Relaxed crystal structures

HfNTe (P4/nmm), relaxed in r2SCAN:
{"group": "P4/nmm", "origin": 2, "cell": {"a": 3.643, "c": 10.15}, "sites": [["Hf", "2c", 0.25, 0.25, 0.0998], ["N", "2a", 0.75, 0.25, 0], ["Te", "2c", 0.25, 0.25, 0.6865]]}

ThNTe (P4/nmm), relaxed in r2SCAN:
{"group": "P4/nmm", "origin": 2, "cell": {"a": 4.175, "c": 7.814}, "sites": [["Th", "2c", 0.25, 0.25, 0.1449], ["N", "2a", 0.75, 0.25, 0], ["Te", "2c", 0.25, 0.25, 0.6149]]}

ThNTe (P4/nmm), relaxed in r2SCAN:
{"group": "P4/nmm", "origin": 2, "cell": {"a": 4.396, "c": 7.396}, "sites": [["Th", "2c", 0.25, 0.25, 0.1403], ["N", "2a", 0.75, 0.25, 0], ["Te", "2b", 0.75, 0.25, 0.5]]}

PaNTe (P4/nmm), relaxed in r2SCAN:
{"group": "P4/nmm", "origin": 2, "cell": {"a": 3.91, "c": 8.971}, "sites": [["Pa", "2c", 0.25, 0.25, 0.1326], ["N", "2a", 0.75, 0.25, 0], ["Te", "2c", 0.25, 0.25, 0.6755]]}

Pa2N3Te (P4/nmm), relaxed in r2SCAN:
{"group": "P4/nmm", "origin": 2, "cell": {"a": 3.858, "c": 15.515}, "sites": [["Pa", "2c", 0.25, 0.25, 0.0827], ["Pa", "2c", 0.25, 0.25, 0.7546], ["N", "2a", 0.75, 0.25, 0], ["N", "4f", 0.75, 0.25, 0.1796], ["Te", "2c", 0.25, 0.25, 0.3833]]}

Pa4N5Te3 (P4/nmm), relaxed in r2SCAN:
{"group": "P4/nmm", "origin": 2, "cell": {"a": 3.879, "c": 33.234}, "sites": [["Pa", "2c", 0.25, 0.25, 0.0361], ["Pa", "2c", 0.25, 0.25, 0.759], ["Pa", "2c", 0.25, 0.25, 0.3157], ["Pa", "2c", 0.25, 0.25, 0.6096], ["N", "2a", 0.75, 0.25, 0], ["N", "4f", 0.75, 0.25, 0.2739], ["N", "4f", 0.75, 0.25, 0.3575], ["Te", "2c", 0.25, 0.25, 0.9116], ["Te", "2c", 0.25, 0.25, 0.1829], ["Te", "2c", 0.25, 0.25, 0.4491]]}

Pa4N5Te3 (P4/nmm), relaxed in r2SCAN:
{"group": "P4/nmm", "origin": 2, "cell": {"a": 3.918, "c": 29.9}, "sites": [["Pa", "2c", 0.25, 0.25, 0.0397], ["Pa", "2c", 0.25, 0.25, 0.7625], ["Pa", "2c", 0.25, 0.25, 0.32], ["Pa", "2c", 0.25, 0.25, 0.5973], ["N", "2a", 0.75, 0.25, 0], ["N", "4f", 0.75, 0.25, 0.2739], ["N", "4f", 0.75, 0.25, 0.3664], ["Te", "2c", 0.25, 0.25, 0.9046], ["Te", "2c", 0.25, 0.25, 0.177], ["Te", "2c", 0.25, 0.25, 0.4623]]}

TaNTe (P4/nmm), relaxed in r2SCAN:
{"group": "P4/nmm", "origin": 2, "cell": {"a": 4.015, "c": 9.358}, "sites": [["Ta", "2c", 0.25, 0.25, 0.0635], ["N", "2a", 0.75, 0.25, 0], ["Te", "2c", 0.25, 0.25, 0.3333]]}

HfOTe (P4/nmm), relaxed in r2SCAN:
{"group": "P4/nmm", "origin": 2, "cell": {"a": 3.623, "c": 9.288}, "sites": [["Hf", "2c", 0.25, 0.25, 0.1282], ["O", "2a", 0.75, 0.25, 0], ["Te", "2c", 0.25, 0.25, 0.6933]]}

Pa5N7Te3 (P4/nmm), relaxed in r2SCAN:
{"group": "P4/nmm", "origin": 2, "cell": {"a": 3.907, "c": 35.102}, "sites": [["Pa", "2c", 0.25, 0.25, 0.0361], ["Pa", "2c", 0.25, 0.25, 0.8924], ["Pa", "2c", 0.25, 0.25, 0.2754], ["Pa", "2c", 0.25, 0.25, 0.654], ["Pa", "2c", 0.25, 0.25, 0.4165], ["N", "2a", 0.75, 0.25, 0], ["N", "4f", 0.75, 0.25, 0.0789], ["N", "4f", 0.75, 0.25, 0.3065], ["N", "4f", 0.75, 0.25, 0.3853], ["Te", "2c", 0.25, 0.25, 0.162], ["Te", "2c", 0.25, 0.25, 0.7756], ["Te", "2c", 0.25, 0.25, 0.5325]]}

Pa5N7Te3 (P4/nmm), relaxed in r2SCAN:
{"group": "P4/nmm", "origin": 2, "cell": {"a": 3.93, "c": 36.555}, "sites": [["Pa", "2c", 0.25, 0.25, 0.0342], ["Pa", "2c", 0.25, 0.25, 0.3465], ["Pa", "2c", 0.25, 0.25, 0.5868], ["Pa", "2c", 0.25, 0.25, 0.7216], ["Pa", "2c", 0.25, 0.25, 0.8976], ["N", "2a", 0.75, 0.25, 0], ["N", "4f", 0.75, 0.25, 0.0758], ["N", "4f", 0.75, 0.25, 0.3057], ["N", "4f", 0.75, 0.25, 0.3813], ["Te", "2c", 0.25, 0.25, 0.1527], ["Te", "2c", 0.25, 0.25, 0.2284], ["Te", "2c", 0.25, 0.25, 0.4606]]}

Pa4N6Te (I4/mmm), relaxed in r2SCAN:
{"group": "I4/mmm", "cell": {"a": 3.904, "c": 23.582}, "sites": [["Te", "2a", 0, 0, 0], ["Pa", "4e", 0, 0, 0.409], ["Pa", "4e", 0, 0, 0.1968], ["N", "8g", 0, 0.5, 0.1321], ["N", "4d", 0, 0.5, 0.25]]}

Pa4N5Te3 (I4/mmm), relaxed in r2SCAN:
{"group": "I4/mmm", "cell": {"a": 3.917, "c": 63.295}, "sites": [["Pa", "4e", 0, 0, 0.4488], ["Pa", "4e", 0, 0, 0.0905], ["Pa", "4e", 0, 0, 0.3708], ["Pa", "4e", 0, 0, 0.2313], ["N", "8g", 0, 0.5, 0.0671], ["N", "8g", 0, 0.5, 0.1108], ["N", "4d", 0, 0.5, 0.25], ["Te", "4e", 0, 0, 0.0222], ["Te", "4e", 0, 0, 0.1569], ["Te", "4e", 0, 0, 0.2958]]}

Pa4N5Te3 (Cmcm), relaxed in r2SCAN:
{"group": "Cmcm", "cell": {"a": 3.905, "b": 63.734, "c": 3.896}, "sites": [["Pa", "4c", 0, 0.4487, 0.25], ["Pa", "4c", 0, 0.0902, 0.25], ["Pa", "4c", 0, 0.371, 0.25], ["Pa", "4c", 0, 0.2313, 0.25], ["N", "4c", 0, 0.9317, 0.25], ["N", "4c", 0, 0.5679, 0.25], ["N", "4c", 0, 0.8884, 0.25], ["N", "4c", 0, 0.6114, 0.25], ["N", "4c", 0, 0.75, 0.25], ["Te", "4c", 0, 0.0221, 0.25], ["Te", "4c", 0, 0.158, 0.25], ["Te", "4c", 0, 0.2957, 0.25]]}
